Relaxed structures from a DFT study of Cr on Ru's site in Ru (P63/mmc)

They can include metastable forms and reference structures, such as a clean host or a free molecule. Learned potentials proposed many of the starting structures, and made any amorphous part.

A periodic cell (CrRu95, net moment 0.9 μB), relaxed in r2SCAN:
96
Lattice="10.8159 0 0 -5.4079 9.3668 0 0 0 12.7865" pbc="T T T"
Cr 0 1.561 1.066
Ru 2.7 1.566 1.066
Ru 5.408 1.561 1.066
Ru 8.116 1.566 1.066
Ru -1.354 3.897 1.066
Ru 1.354 3.897 1.066
Ru 4.054 3.902 1.066
Ru 6.762 3.902 1.066
Ru -2.704 6.245 1.066
Ru 0 6.244 1.066
Ru 2.704 6.245 1.066
Ru 5.408 6.247 1.066
Ru -4.062 8.587 1.066
Ru -1.352 8.586 1.066
Ru 1.352 8.586 1.066
Ru 4.062 8.587 1.066
Ru 1.346 0.784 3.19
Ru 4.055 0.781 3.197
Ru 6.761 0.781 3.197
Ru 9.47 0.784 3.19
Ru 0 3.115 3.19
Ru 2.702 3.121 3.194
Ru 5.408 3.122 3.197
Ru 8.114 3.121 3.194
Ru -1.352 5.463 3.197
Ru 1.352 5.463 3.197
Ru 4.056 5.464 3.197
Ru 6.76 5.464 3.197
Ru -2.705 7.806 3.197
Ru 0 7.806 3.197
Ru 2.705 7.806 3.197
Ru 5.408 7.808 3.194
Ru 0 1.561 5.32
Ru 2.704 1.563 5.329
Ru 5.408 1.561 5.328
Ru 8.112 1.563 5.329
Ru -1.354 3.902 5.329
Ru 1.354 3.902 5.329
Ru 4.055 3.902 5.327
Ru 6.761 3.902 5.327
Ru -2.704 6.244 5.328
Ru 0 6.244 5.328
Ru 2.704 6.244 5.328
Ru 5.408 6.246 5.327
Ru -4.058 8.585 5.329
Ru -1.352 8.586 5.328
Ru 1.352 8.586 5.328
Ru 4.058 8.585 5.329
Ru 1.351 0.781 7.459
Ru 4.057 0.781 7.459
Ru 6.759 0.781 7.459
Ru 9.465 0.781 7.459
Ru 0 3.121 7.459
Ru 2.703 3.121 7.459
Ru 5.408 3.122 7.459
Ru 8.113 3.121 7.459
Ru -1.352 5.465 7.459
Ru 1.352 5.465 7.459
Ru 4.056 5.464 7.459
Ru 6.76 5.464 7.459
Ru -2.704 7.805 7.459
Ru 0 7.806 7.459
Ru 2.704 7.805 7.459
Ru 5.408 7.807 7.459
Ru 0 1.561 9.597
Ru 2.704 1.563 9.589
Ru 5.408 1.561 9.589
Ru 8.112 1.563 9.589
Ru -1.354 3.902 9.589
Ru 1.354 3.902 9.589
Ru 4.055 3.902 9.591
Ru 6.761 3.902 9.591
Ru -2.704 6.244 9.589
Ru 0 6.244 9.59
Ru 2.704 6.244 9.589
Ru 5.408 6.246 9.591
Ru -4.058 8.585 9.589
Ru -1.352 8.586 9.59
Ru 1.352 8.586 9.59
Ru 4.058 8.585 9.589
Ru 1.346 0.784 11.728
Ru 4.055 0.781 11.721
Ru 6.761 0.781 11.721
Ru 9.47 0.784 11.728
Ru 0 3.115 11.728
Ru 2.702 3.121 11.723
Ru 5.408 3.122 11.721
Ru 8.114 3.121 11.723
Ru -1.352 5.463 11.721
Ru 1.352 5.463 11.721
Ru 4.056 5.464 11.721
Ru 6.76 5.464 11.721
Ru -2.705 7.806 11.721
Ru 0 7.806 11.72
Ru 2.705 7.806 11.721
Ru 5.408 7.808 11.723
